Relaxed surfaces of Cs2Ba4Hf3Ta2O16 (I4/mmm)

Miller indices refer to the conventional cell with roughly a = 4.1 Å, c = 47.4 Å. A slab's termination, or an adsorbate's site, needn't be the most stable one. Unless it was free, the lattice is the bulk crystal's, which may come from another functional.

A (101) slab (12 Ba, 6 Cs, 9 Hf, 48 O and 6 Ta atoms), relaxed in r2SCAN with the first 29 atoms held:
81
Lattice="4.1292 0 0 -2.0646 24.5624 0 0 0 28.4387" pbc="T T F"
O 0 9.867 12.019
Cs 0 13.247 12.305
O 2.065 15.806 12.52
Ba 0 17.777 12.687
O 2.065 19.86 12.862
Ba 0 21.949 13.039
O 2.065 24.042 13.215
Ba 2.065 1.572 13.392
O 0 3.661 13.568
Ba 2.065 5.744 13.744
O 0 7.715 13.91
Cs 2.065 10.274 14.126
O 2.065 13.654 14.411
Ta 2.065 15.486 14.565
O 0 15.632 14.578
O 2.065 17.579 14.742
O 0 19.687 14.92
Hf 2.065 19.682 14.919
O 2.065 21.774 15.096
O 0 23.868 15.273
Hf 2.065 23.868 15.273
O 0 1.4 15.449
Hf 0 3.492 15.626
O 2.065 3.487 15.625
O 0 5.595 15.803
O 2.065 7.542 15.967
Ta 0 7.688 15.98
O 0 9.52 16.134
Cs 0 12.9 16.419
Cs 0 14.164 8.07
O 2.065 16.29 8.548
Ba 0 18.195 8.717
O 2.065 20.195 8.714
Ba 0 22.326 9.001
O 2.065 24.359 9.047
Ba 2.065 1.947 9.352
O 0 3.976 9.413
Ba 2.065 6.077 9.778
O 0 7.95 9.942
Cs 2.065 10.268 9.969
O 2.065 14.004 10.145
Ta 2.065 15.854 10.435
O 0 16.002 10.487
O 2.065 17.962 10.67
Hf 2.065 20.054 10.749
O 0 20.063 10.767
O 2.065 22.13 10.943
O 0 24.204 11.11
Hf 2.065 24.228 11.079
O 0 1.731 11.286
Hf 0 3.836 11.452
O 2.065 3.784 11.458
O 0 5.884 11.704
O 2.065 7.84 11.885
Ta 0 8.019 11.886
O 2.065 15.437 16.567
Ba 0 17.51 16.801
O 2.065 19.472 17.036
Ba 0 21.609 17.284
O 2.065 23.678 17.389
Ba 2.065 1.215 17.63
O 0 3.315 17.743
Ba 2.065 5.362 17.802
O 0 7.285 17.967
O 0 15.441 18.375
Ta 2.065 15.371 18.52
O 0 19.352 19.028
Hf 2.065 19.376 19.011
O 2.065 17.261 19.057
O 2.065 21.422 19.203
O 2.065 13.739 19.252
O 0 23.495 19.431
Hf 2.065 23.529 19.351
O 0 1.027 19.551
Hf 0 3.109 19.705
O 2.065 3.08 19.739
O 2.065 7.059 19.794
Ta 0 7.095 19.881
O 0 5.15 20.11
Cs 2.065 10.443 20.297
O 0 8.573 20.92

A (103) slab (12 Ba, 6 Cs, 9 Hf, 48 O and 6 Ta atoms), relaxed in r2SCAN with the first 45 atoms held:
81
Lattice="4.1292 0 0 -2.0646 25.2471 0 0 0 31.5599" pbc="T T F"
O 2.065 14.702 12.823
O 0 23.221 12.849
Hf 2.065 23.221 12.849
O 0 6.493 12.875
Ba 0 16.62 13.308
O 0 0.011 13.365
Cs 2.065 8.983 13.505
O 2.065 18.646 13.821
Hf 0 2.046 13.88
O 2.065 2.042 13.879
O 2.065 12.271 14.338
Ba 0 20.679 14.335
O 0 4.092 14.398
Ta 2.065 14.053 14.789
O 0 14.196 14.825
O 2.065 5.986 14.877
Ta 0 6.129 14.913
O 2.065 22.715 14.851
O 2.065 16.09 15.304
O 0 7.911 15.364
Ba 0 24.75 15.366
O 0 18.14 15.823
Hf 2.065 18.136 15.822
O 0 1.535 15.88
Cs 0 11.199 16.196
O 2.065 20.171 16.337
Ba 2.065 3.562 16.393
O 2.065 13.689 16.826
O 0 5.48 16.878
O 0 22.208 16.852
Hf 2.065 22.208 16.852
Ba 0 15.607 17.311
O 2.065 24.245 17.368
Cs 2.065 7.97 17.508
O 2.065 17.633 17.824
Hf 0 1.033 17.883
O 2.065 1.029 17.882
O 2.065 11.258 18.341
Ba 0 19.666 18.339
O 0 3.079 18.401
Ta 2.065 13.04 18.792
O 0 13.182 18.828
O 2.065 4.973 18.88
Ta 0 5.116 18.916
O 2.065 21.701 18.854
Cs 0 13.773 8.161
O 2.065 15.875 8.957
Ba 0 17.756 9.441
O 2.065 19.649 9.785
O 2.065 13.369 10.185
Ba 0 21.792 10.441
Ta 2.065 15.158 10.733
O 0 15.272 10.837
O 2.065 23.649 10.832
O 2.065 17.148 11.357
Ba 2.065 0.583 11.491
O 0 19.199 11.79
Hf 2.065 19.202 11.774
O 0 2.462 11.864
Cs 0 12.381 12.13
O 2.065 21.193 12.347
Ba 2.065 4.65 12.516
O 2.065 15.01 19.366
O 0 6.838 19.48
Ba 0 23.687 19.481
Hf 2.065 17.139 19.738
O 0 17.087 19.762
O 0 0.5 19.933
Ba 2.065 2.457 20.331
O 2.065 19.121 20.271
O 0 4.363 20.816
O 0 21.132 20.801
Hf 2.065 21.171 20.76
O 2.065 23.151 21.34
O 0 25.148 21.821
Hf 2.065 25.192 21.839
Cs 2.065 6.815 21.979
O 0 1.839 22.608
O 2.065 3.764 22.561
Ta 0 3.831 22.665
O 0 5.262 23.726

A (112) slab (16 Ba, 8 Cs, 12 Hf, 64 O and 8 Ta atoms), relaxed in r2SCAN with the first 48 atoms held:
108
Lattice="5.8396 0 0 0 24.649 0 0 0 29.9351" pbc="T T F"
Ta 2.92 15.259 12.521
O 1.46 3.302 12.565
O 4.38 3.302 12.565
O 2.92 17.345 12.77
Ba 0 17.369 12.773
O 1.46 7.342 13.047
O 4.38 7.342 13.047
Hf 2.92 19.44 13.02
Ba 0 21.526 13.269
O 2.92 21.525 13.269
Hf 2.92 23.611 13.518
Ba 0 1.048 13.767
O 2.92 1.049 13.767
Hf 2.92 3.134 14.016
O 1.46 15.232 13.988
O 4.38 15.232 13.988
Ba 0 5.205 14.263
O 2.92 5.229 14.265
Ta 2.92 7.315 14.514
O 1.46 19.272 14.47
O 4.38 19.272 14.47
O 2.92 9.14 14.732
Cs 0 9.719 14.801
O 1.46 23.439 14.968
O 4.38 23.439 14.968
Cs 2.92 12.509 15.134
O 0 13.088 15.203
Ta 0 14.913 15.421
O 1.46 2.956 15.465
O 4.38 2.956 15.465
O 0 16.999 15.67
Ba 2.92 17.023 15.672
O 1.46 6.996 15.947
O 4.38 6.996 15.947
Hf 0 19.094 15.92
O 0 21.179 16.168
Ba 2.92 21.18 16.168
Hf 0 23.266 16.417
O 0 0.703 16.666
Ba 2.92 0.702 16.666
Hf 0 2.788 16.915
O 1.46 14.886 16.888
O 4.38 14.886 16.888
O 0 4.883 17.165
Ba 2.92 4.859 17.162
Ta 0 6.969 17.414
O 1.46 18.926 17.37
O 4.38 18.926 17.37
Cs 2.76 13.423 8.547
O 1.604 15.987 8.509
O 1.746 19.898 9.003
O 5.408 14.204 9.057
Ba 2.954 1.658 9.158
O 1.703 24.017 9.414
O 4.388 3.686 9.748
Ta 0.222 15.79 9.678
O 5.572 17.737 9.678
O 1.459 3.419 9.772
Ba 2.96 17.784 9.818
Hf 0.18 19.814 10.1
O 5.644 21.826 10.149
Ba 2.947 21.913 10.279
O 5.444 1.119 10.578
O 0.071 6.527 10.596
Hf 0.193 23.849 10.632
Hf 5.761 3.036 10.92
Ba 2.833 5.082 10.984
O 1.355 15.585 11.207
O 4.28 15.652 11.178
O 0.007 9.496 11.401
O 4.251 19.621 11.425
O 1.291 19.59 11.689
Cs 2.91 10.305 11.788
Ta 0.005 7.735 11.913
Cs 5.775 12.97 12.048
O 4.355 23.593 12.033
O 1.326 23.635 12.193
O 2.862 13.418 12.251
O 5.819 8.811 17.537
Cs 2.868 9.552 17.712
O 4.189 23.14 17.764
O 1.298 23.092 18.09
O 1.529 2.464 18.332
Ta 3.111 14.629 18.265
O 2.664 12.861 18.36
O 4.508 2.487 18.6
O 1.509 6.622 18.675
O 4.349 6.591 18.681
Ba 0.011 16.612 18.681
O 2.666 16.664 18.703
Hf 3.113 18.694 18.834
Cs 5.708 12.031 18.867
Ba 0.019 20.698 19.222
O 2.749 20.768 19.231
Hf 3.101 22.802 19.35
Ba 0.011 0.156 19.605
O 4.391 14.664 19.578
Hf 2.877 2.163 19.694
O 2.711 0.146 19.949
O 4.632 18.566 20.001
Ta 2.999 7.101 20.293
Ba 0.135 4.929 20.438
O 3.083 8.908 20.447
O 4.711 22.714 20.412
O 2.438 3.398 20.986
O 4.342 6.513 21.401
O 1.579 6.638 21.379
Cs 0.009 8.816 22.001
